Relaxed structures from a DFT study of N2 adsorbed on N-terminated ε-TaN(10-11)

They can include metastable forms and reference structures, such as a clean host or a free molecule. Learned potentials proposed many of the starting structures, and made any amorphous part.

A slab (N50Ta48), relaxed in rev-vdW-DF2 with the first 56 atoms held:
98
Lattice="10.7408 0 0 0 10.4199 0 0 0 22.5" pbc="T T F"
N 3.712 1.023 6
N 9.083 3.628 6
N 3.712 6.233 6
N 9.083 8.838 6
Ta 5.541 0 6.553
Ta 0.17 2.605 6.553
Ta 5.541 5.21 6.553
Ta 0.17 7.815 6.553
Ta 2.224 0 6.961
N 7.594 0.559 6.961
Ta 7.594 2.605 6.961
N 2.224 3.164 6.961
Ta 2.224 5.21 6.961
N 7.594 5.769 6.961
Ta 7.594 7.815 6.961
N 2.224 8.374 6.961
Ta 9.648 0 7.369
Ta 4.277 2.605 7.369
Ta 9.648 5.21 7.369
Ta 4.277 7.815 7.369
N 0.735 1.023 7.922
N 6.106 3.628 7.922
N 0.735 6.233 7.922
N 6.106 8.838 7.922
N 5.292 1.023 8.447
N 10.662 3.628 8.447
N 5.292 6.233 8.447
N 10.662 8.838 8.447
Ta 7.12 0 9
Ta 1.75 2.605 9
Ta 7.12 5.21 9
Ta 1.75 7.815 9
Ta 3.803 0 9.408
N 9.174 0.559 9.408
Ta 9.174 2.605 9.408
N 3.803 3.164 9.408
Ta 3.803 5.21 9.408
N 9.174 5.769 9.408
Ta 9.174 7.815 9.408
N 3.803 8.374 9.408
Ta 0.486 0 9.816
Ta 5.857 2.605 9.816
Ta 0.486 5.21 9.816
Ta 5.857 7.815 9.816
N 2.315 1.023 10.369
N 7.685 3.628 10.369
N 2.315 6.233 10.369
N 7.685 8.838 10.369
N 6.872 1.023 10.894
N 1.501 3.628 10.894
N 6.872 6.233 10.894
N 1.501 8.838 10.894
Ta 8.7 0 11.447
Ta 3.33 2.605 11.447
Ta 8.7 5.21 11.447
Ta 3.33 7.815 11.447
Ta 0.033 7.788 11.842
Ta 5.38 10.413 11.839
N 0.003 0.552 11.876
Ta 0.009 2.6 11.868
N 5.384 3.161 11.86
Ta 5.391 5.203 11.851
N 0.011 5.749 11.856
N 5.383 8.37 11.853
Ta 2.055 0.004 12.274
Ta 7.44 2.62 12.27
Ta 2.07 5.2 12.257
Ta 7.444 7.806 12.275
N 3.906 1.025 12.796
N 9.254 3.639 12.814
N 3.9 6.236 12.794
N 9.309 8.829 12.811
N 8.395 1.007 13.28
N 3.059 3.611 13.321
N 3.051 8.83 13.332
N 8.446 6.23 13.393
Ta 4.99 2.632 13.948
Ta 10.357 5.192 13.932
Ta 4.973 7.855 13.926
Ta 10.343 0.001 13.964
Ta 1.535 7.762 14.231
Ta 6.87 0.013 14.322
N 1.626 0.622 14.322
Ta 1.507 2.63 14.262
N 7.003 3.22 14.321
Ta 6.849 5.228 14.259
N 1.634 5.737 14.319
N 6.961 8.377 14.301
Ta 3.728 0.054 14.602
Ta 3.728 5.239 14.59
Ta 9.057 2.51 14.678
Ta 9.076 7.961 14.657
N 10.736 3.548 15.147
N 0.147 8.763 15.118
N 5.347 0.996 15.183
N 5.36 6.202 15.155
N 8.613 9.958 15.435
N 9.068 0.79 15.721

A slab (N50Ta48), relaxed in rev-vdW-DF2 with the first 56 atoms held:
98
Lattice="10.7408 0 0 0 10.4199 0 0 0 22.5" pbc="T T F"
N 3.712 1.023 6
N 9.083 3.628 6
N 3.712 6.233 6
N 9.083 8.838 6
Ta 5.541 0 6.553
Ta 0.17 2.605 6.553
Ta 5.541 5.21 6.553
Ta 0.17 7.815 6.553
Ta 2.224 0 6.961
N 7.594 0.559 6.961
Ta 7.594 2.605 6.961
N 2.224 3.164 6.961
Ta 2.224 5.21 6.961
N 7.594 5.769 6.961
Ta 7.594 7.815 6.961
N 2.224 8.374 6.961
Ta 9.648 0 7.369
Ta 4.277 2.605 7.369
Ta 9.648 5.21 7.369
Ta 4.277 7.815 7.369
N 0.735 1.023 7.922
N 6.106 3.628 7.922
N 0.735 6.233 7.922
N 6.106 8.838 7.922
N 5.292 1.023 8.447
N 10.662 3.628 8.447
N 5.292 6.233 8.447
N 10.662 8.838 8.447
Ta 7.12 0 9
Ta 1.75 2.605 9
Ta 7.12 5.21 9
Ta 1.75 7.815 9
Ta 3.803 0 9.408
N 9.174 0.559 9.408
Ta 9.174 2.605 9.408
N 3.803 3.164 9.408
Ta 3.803 5.21 9.408
N 9.174 5.769 9.408
Ta 9.174 7.815 9.408
N 3.803 8.374 9.408
Ta 0.486 0 9.816
Ta 5.857 2.605 9.816
Ta 0.486 5.21 9.816
Ta 5.857 7.815 9.816
N 2.315 1.023 10.369
N 7.685 3.628 10.369
N 2.315 6.233 10.369
N 7.685 8.838 10.369
N 6.872 1.023 10.894
N 1.501 3.628 10.894
N 6.872 6.233 10.894
N 1.501 8.838 10.894
Ta 8.7 0 11.447
Ta 3.33 2.605 11.447
Ta 8.7 5.21 11.447
Ta 3.33 7.815 11.447
Ta 0.033 2.578 11.842
Ta 5.38 5.203 11.839
N 0.011 0.539 11.856
N 5.383 3.16 11.853
N 0.003 5.762 11.876
Ta 0.009 7.81 11.868
N 5.384 8.371 11.861
Ta 5.391 10.413 11.851
Ta 7.444 2.597 12.275
Ta 2.055 5.214 12.274
Ta 7.44 7.83 12.27
Ta 2.07 10.41 12.257
N 3.9 1.026 12.794
N 9.309 3.619 12.811
N 3.906 6.235 12.796
N 9.254 8.849 12.814
N 3.05 3.62 13.332
N 8.394 6.217 13.28
N 3.058 8.821 13.321
N 8.446 1.02 13.393
Ta 4.973 2.645 13.926
Ta 4.99 7.842 13.948
Ta 10.357 10.402 13.932
Ta 10.343 5.211 13.964
Ta 1.535 2.552 14.231
Ta 6.849 0.018 14.259
N 1.634 0.528 14.319
N 6.961 3.167 14.301
Ta 6.87 5.223 14.322
N 1.626 5.832 14.322
Ta 1.507 7.84 14.262
N 7.003 8.43 14.321
Ta 3.728 0.029 14.59
Ta 3.727 5.264 14.602
Ta 9.076 2.752 14.657
Ta 9.057 7.72 14.678
N 0.147 3.553 15.119
N 10.735 8.758 15.147
N 5.36 0.992 15.155
N 5.347 6.206 15.183
N 8.613 4.748 15.436
N 9.068 6 15.721

A slab (N50Ta48), relaxed in rev-vdW-DF2 with the first 56 atoms held:
98
Lattice="10.7408 0 0 0 10.4199 0 0 0 22.5" pbc="T T F"
N 3.712 1.023 6
N 9.083 3.628 6
N 3.712 6.233 6
N 9.083 8.838 6
Ta 5.541 0 6.553
Ta 0.17 2.605 6.553
Ta 5.541 5.21 6.553
Ta 0.17 7.815 6.553
Ta 2.224 0 6.961
N 7.594 0.559 6.961
Ta 7.594 2.605 6.961
N 2.224 3.164 6.961
Ta 2.224 5.21 6.961
N 7.594 5.769 6.961
Ta 7.594 7.815 6.961
N 2.224 8.374 6.961
Ta 9.648 0 7.369
Ta 4.277 2.605 7.369
Ta 9.648 5.21 7.369
Ta 4.277 7.815 7.369
N 0.735 1.023 7.922
N 6.106 3.628 7.922
N 0.735 6.233 7.922
N 6.106 8.838 7.922
N 5.292 1.023 8.447
N 10.662 3.628 8.447
N 5.292 6.233 8.447
N 10.662 8.838 8.447
Ta 7.12 0 9
Ta 1.75 2.605 9
Ta 7.12 5.21 9
Ta 1.75 7.815 9
Ta 3.803 0 9.408
N 9.174 0.559 9.408
Ta 9.174 2.605 9.408
N 3.803 3.164 9.408
Ta 3.803 5.21 9.408
N 9.174 5.769 9.408
Ta 9.174 7.815 9.408
N 3.803 8.374 9.408
Ta 0.486 0 9.816
Ta 5.857 2.605 9.816
Ta 0.486 5.21 9.816
Ta 5.857 7.815 9.816
N 2.315 1.023 10.369
N 7.685 3.628 10.369
N 2.315 6.233 10.369
N 7.685 8.838 10.369
N 6.872 1.023 10.894
N 1.501 3.628 10.894
N 6.872 6.233 10.894
N 1.501 8.838 10.894
Ta 8.7 0 11.447
Ta 3.33 2.605 11.447
Ta 8.7 5.21 11.447
Ta 3.33 7.815 11.447
Ta 0.012 2.608 11.842
N 0.007 0.566 11.852
N 5.381 3.144 11.857
Ta 5.401 5.184 11.852
N 0.014 5.777 11.864
Ta 0.018 7.815 11.857
N 5.379 8.359 11.872
Ta 5.379 10.406 11.863
Ta 2.058 0.02 12.261
Ta 7.437 2.595 12.259
Ta 2.069 5.22 12.283
Ta 7.433 7.807 12.273
N 3.874 1.033 12.797
N 9.269 3.636 12.794
N 3.93 6.22 12.825
N 9.273 8.842 12.801
N 8.411 1.002 13.33
N 3.043 3.604 13.319
N 8.424 6.211 13.336
N 3.03 8.823 13.278
Ta 10.354 0.038 13.942
Ta 4.971 2.571 13.926
Ta 10.359 5.269 13.945
Ta 4.966 7.794 13.996
Ta 6.889 5.153 14.244
Ta 6.85 0.006 14.259
N 1.587 0.659 14.268
Ta 1.467 2.641 14.255
N 7 3.142 14.315
N 6.999 8.408 14.329
N 1.685 5.834 14.375
Ta 1.554 7.877 14.421
Ta 9.094 2.651 14.59
Ta 3.75 5.156 14.61
Ta 9.118 7.864 14.605
Ta 3.647 10.322 14.638
N 5.348 0.918 15.152
N 10.72 3.614 15.163
N 5.405 6.062 15.153
N 10.686 8.854 15.193
N 3.867 8.327 15.621
N 2.731 8.95 15.925

A slab (N50Ta48), relaxed in rev-vdW-DF2 with the first 56 atoms held:
98
Lattice="10.7408 0 0 0 10.4199 0 0 0 22.5" pbc="T T F"
N 3.712 1.023 6
N 9.083 3.628 6
N 3.712 6.233 6
N 9.083 8.838 6
Ta 5.541 0 6.553
Ta 0.17 2.605 6.553
Ta 5.541 5.21 6.553
Ta 0.17 7.815 6.553
Ta 2.224 0 6.961
N 7.594 0.559 6.961
Ta 7.594 2.605 6.961
N 2.224 3.164 6.961
Ta 2.224 5.21 6.961
N 7.594 5.769 6.961
Ta 7.594 7.815 6.961
N 2.224 8.374 6.961
Ta 9.648 0 7.369
Ta 4.277 2.605 7.369
Ta 9.648 5.21 7.369
Ta 4.277 7.815 7.369
N 0.735 1.023 7.922
N 6.106 3.628 7.922
N 0.735 6.233 7.922
N 6.106 8.838 7.922
N 5.292 1.023 8.447
N 10.662 3.628 8.447
N 5.292 6.233 8.447
N 10.662 8.838 8.447
Ta 7.12 0 9
Ta 1.75 2.605 9
Ta 7.12 5.21 9
Ta 1.75 7.815 9
Ta 3.803 0 9.408
N 9.174 0.559 9.408
Ta 9.174 2.605 9.408
N 3.803 3.164 9.408
Ta 3.803 5.21 9.408
N 9.174 5.769 9.408
Ta 9.174 7.815 9.408
N 3.803 8.374 9.408
Ta 0.486 0 9.816
Ta 5.857 2.605 9.816
Ta 0.486 5.21 9.816
Ta 5.857 7.815 9.816
N 2.315 1.023 10.369
N 7.685 3.628 10.369
N 2.315 6.233 10.369
N 7.685 8.838 10.369
N 6.872 1.023 10.894
N 1.501 3.628 10.894
N 6.872 6.233 10.894
N 1.501 8.838 10.894
Ta 8.7 0 11.447
Ta 3.33 2.605 11.447
Ta 8.7 5.21 11.447
Ta 3.33 7.815 11.447
Ta 5.386 5.205 11.845
Ta 0.023 7.795 11.849
Ta 5.382 10.416 11.844
N 0.004 0.548 11.87
Ta 0.018 2.591 11.861
N 5.379 3.164 11.856
N 0.011 5.755 11.854
N 5.381 8.377 11.858
Ta 7.434 2.622 12.269
Ta 2.069 5.205 12.258
Ta 7.436 7.815 12.271
Ta 2.053 10.414 12.28
N 3.908 1.019 12.8
N 9.26 3.63 12.795
N 3.901 6.237 12.791
N 9.283 8.824 12.817
N 8.424 1.024 13.289
N 3.049 3.611 13.331
N 8.415 6.203 13.326
N 3.04 8.815 13.341
Ta 4.995 2.615 13.944
Ta 10.345 5.199 13.924
Ta 4.979 7.858 13.931
Ta 10.317 10.406 13.994
N 1.627 0.595 14.326
Ta 1.5 2.614 14.255
N 6.978 3.235 14.312
Ta 6.836 5.231 14.26
N 1.633 5.783 14.309
Ta 1.489 7.792 14.255
N 7.024 8.383 14.334
Ta 6.962 0.011 14.406
Ta 3.747 0.043 14.61
Ta 9.033 2.57 14.648
Ta 3.717 5.255 14.591
Ta 9.086 7.779 14.607
N 0.008 3.57 15.121
N 5.355 0.998 15.185
N 5.35 6.204 15.164
N 10.736 8.716 15.164
N 8.502 0.357 15.661
N 9.694 0.96 15.758
